Relaxed structures: P-3m1 ZrS2(0001) on Fd-3m Si(100)

6 cells of ZrS2(0001) on 5 of Si(100), with [11-20] along [011]; the film is strained by +4.4% and +0.5% in the plane and −1.2% along its normal. The learned potential PET-MAD placed the film on the substrate, for up to three pairs of terminations. DFT then relaxed up to 6 Å on each side of the interface, with the rest of the substrate held and the rest of the film rigid, and the same atoms of each slab alone.

The interface (10 H, 48 S, 85 Si and 24 Zr atoms), relaxed in r2SCAN+rVV10:
167
Lattice="3.8403 0 0 0 19.2015 0 0 0 60.48" pbc="T T F"
H 1.923 1.659 7.723
H 1.923 5.5 7.723
H 1.923 9.34 7.723
H 1.923 13.18 7.723
H 1.923 17.021 7.723
H 1.915 3.691 8.873
H 1.915 7.531 8.873
H 1.915 11.371 8.873
H 1.915 15.211 8.873
H 1.915 19.052 8.873
Si 1.92 2.223 9.097
Si 1.92 6.063 9.097
Si 1.92 9.904 9.097
Si 1.92 13.744 9.097
Si 1.92 17.584 9.097
Si 3.839 1.895 10.388
Si 3.839 5.736 10.388
Si 3.839 9.576 10.388
Si 3.839 13.416 10.388
Si 3.839 17.257 10.388
Si 0 3.818 11.744
Si 0 7.658 11.744
Si 0 11.498 11.744
Si 0 15.339 11.744
Si 0 19.179 11.744
Si 1.92 0.002 13.1
Si 1.92 3.842 13.1
Si 1.92 7.683 13.1
Si 1.92 11.523 13.1
Si 1.92 15.363 13.1
Si 1.92 1.92 14.455
Si 1.92 5.76 14.455
Si 1.92 9.601 14.455
Si 1.92 13.441 14.455
Si 1.92 17.281 14.455
Si 0 1.92 15.813
Si 0 5.76 15.813
Si 0 9.601 15.813
Si 0 13.441 15.813
Si 0 17.281 15.813
Si 0 0 17.17
Si 0 3.84 17.17
Si 0 7.681 17.17
Si 0 11.521 17.17
Si 0 15.361 17.17
Si 1.92 0 18.528
Si 1.92 3.84 18.528
Si 1.92 7.681 18.528
Si 1.92 11.521 18.528
Si 1.92 15.361 18.528
Si 1.92 1.92 19.886
Si 1.92 5.76 19.886
Si 1.92 9.601 19.886
Si 1.92 13.441 19.886
Si 1.92 17.281 19.886
Si 0 1.92 21.244
Si 0 5.76 21.244
Si 0 9.601 21.244
Si 0 13.441 21.244
Si 0 17.281 21.244
Si 0 0 22.601
Si 0 3.84 22.601
Si 0 7.681 22.601
Si 0 11.521 22.601
Si 0 15.361 22.601
Si 1.92 0 23.959
Si 1.92 3.84 23.959
Si 1.92 7.681 23.959
Si 1.92 11.521 23.959
Si 1.92 15.361 23.959
Si 1.92 1.92 25.317
Si 1.92 5.76 25.317
Si 1.92 9.601 25.317
Si 1.92 13.441 25.317
Si 1.92 17.281 25.317
Si 3.839 1.938 26.698
Si 0.004 5.732 26.702
Si 3.826 9.615 26.663
Si 3.834 13.437 26.666
Si 0.024 17.273 26.676
Si 0.136 7.696 27.996
Si 3.578 11.527 28.019
Si 0.2 15.341 28.021
Si 0.08 19.194 28.021
Si 3.7 3.835 28.137
Si 2.016 0.03 29.379
Si 2.091 7.692 29.355
Si 1.602 11.519 29.388
Si 2.162 15.296 29.389
Si 1.737 3.762 29.564
Si 1.889 17.253 30.608
Si 2.046 5.809 30.693
Si 1.743 9.584 30.703
Si 2.198 13.357 30.732
Si 2.384 1.851 30.807
S 3.208 10.474 32.097
S 0.887 14.182 32.318
S 1.296 6.758 32.623
S 2.889 17.186 32.634
S 1.264 1.088 32.761
S 3.163 3.988 32.975
Zr 1.285 9.29 33.419
Zr 2.844 12.71 33.376
Zr 1.041 16.017 34.151
Zr 3.024 19.141 34.313
Zr 3.209 6.066 34.404
Zr 1.26 2.967 34.465
S 1.009 11.589 34.715
S 3.182 8.513 35.014
S 2.945 14.715 35.184
S 1.161 18.044 35.625
S 3.17 1.994 35.828
S 1.282 5.239 35.807
S 1.225 0.985 38.581
S 3.145 4.185 38.581
S 1.225 7.385 38.581
S 3.145 10.586 38.581
S 1.225 13.786 38.581
S 3.145 16.986 38.581
Zr 1.227 3.135 39.983
Zr 3.147 6.335 39.983
Zr 1.227 9.536 39.983
Zr 3.147 12.736 39.983
Zr 1.227 15.936 39.983
Zr 3.147 19.136 39.983
S 3.144 2.081 41.385
S 1.224 5.281 41.385
S 3.144 8.481 41.385
S 1.224 11.681 41.385
S 3.144 14.882 41.385
S 1.224 18.082 41.385
S 1.225 0.985 44.368
S 3.145 4.185 44.368
S 1.225 7.385 44.368
S 3.145 10.586 44.368
S 1.225 13.786 44.368
S 3.145 16.986 44.368
Zr 1.227 3.135 45.77
Zr 3.147 6.335 45.77
Zr 1.227 9.536 45.77
Zr 3.147 12.736 45.77
Zr 1.227 15.936 45.77
Zr 3.147 19.136 45.77
S 3.144 2.081 47.171
S 1.224 5.281 47.171
S 3.144 8.481 47.171
S 1.224 11.681 47.171
S 3.144 14.882 47.171
S 1.224 18.082 47.171
S 1.223 1.044 50.104
S 3.143 4.245 50.104
S 1.223 7.445 50.104
S 3.143 10.645 50.104
S 1.223 13.845 50.104
S 3.143 17.046 50.104
Zr 1.222 3.189 51.499
Zr 3.142 6.389 51.499
Zr 1.222 9.589 51.499
Zr 3.142 12.789 51.499
Zr 1.222 15.99 51.499
Zr 3.142 19.19 51.499
S 3.139 2.142 52.896
S 1.219 5.342 52.896
S 3.139 8.543 52.896
S 1.219 11.743 52.896
S 3.139 14.943 52.896
S 1.219 18.143 52.896

The strained slab of P-3m1 ZrS2(0001) alone (48 S and 24 Zr atoms), relaxed in r2SCAN+rVV10:
72
Lattice="3.8403 0 0 0 19.2015 0 0 0 33.6" pbc="T T F"
S 1.229 0.873 6.78
S 3.15 4.073 6.78
S 1.229 7.273 6.78
S 3.15 10.474 6.78
S 1.229 13.674 6.78
S 3.15 16.874 6.78
Zr 1.23 3.022 8.178
Zr 3.15 6.222 8.178
Zr 1.23 9.422 8.178
Zr 3.15 12.623 8.178
Zr 1.23 15.823 8.178
Zr 3.15 19.023 8.178
S 3.149 1.975 9.575
S 1.229 5.175 9.575
S 3.149 8.376 9.575
S 1.229 11.576 9.575
S 3.149 14.776 9.575
S 1.229 17.976 9.575
S 1.231 0.942 12.505
S 3.152 4.142 12.505
S 1.231 7.343 12.505
S 3.152 10.543 12.505
S 1.231 13.743 12.505
S 3.152 16.943 12.505
Zr 1.234 3.092 13.907
Zr 3.154 6.292 13.907
Zr 1.234 9.493 13.907
Zr 3.154 12.693 13.907
Zr 1.234 15.893 13.907
Zr 3.154 19.093 13.907
S 3.151 2.038 15.309
S 1.231 5.238 15.309
S 3.151 8.438 15.309
S 1.231 11.639 15.309
S 3.151 14.839 15.309
S 1.231 18.039 15.309
S 1.231 0.942 18.292
S 3.152 4.142 18.292
S 1.231 7.343 18.292
S 3.152 10.543 18.292
S 1.231 13.743 18.292
S 3.152 16.943 18.292
Zr 1.234 3.092 19.694
Zr 3.154 6.292 19.694
Zr 1.234 9.493 19.694
Zr 3.154 12.693 19.694
Zr 1.234 15.893 19.694
Zr 3.154 19.093 19.694
S 3.151 2.038 21.095
S 1.231 5.238 21.095
S 3.151 8.438 21.095
S 1.231 11.639 21.095
S 3.151 14.839 21.095
S 1.231 18.039 21.095
S 1.23 1.002 24.028
S 3.15 4.202 24.028
S 1.23 7.402 24.028
S 3.15 10.602 24.028
S 1.23 13.803 24.028
S 3.15 17.003 24.028
Zr 1.228 3.146 25.423
Zr 3.149 6.346 25.423
Zr 1.228 9.546 25.423
Zr 3.149 12.746 25.423
Zr 1.228 15.947 25.423
Zr 3.149 19.147 25.423
S 3.146 2.099 26.82
S 1.226 5.3 26.82
S 3.146 8.5 26.82
S 1.226 11.7 26.82
S 3.146 14.9 26.82
S 1.226 18.101 26.82
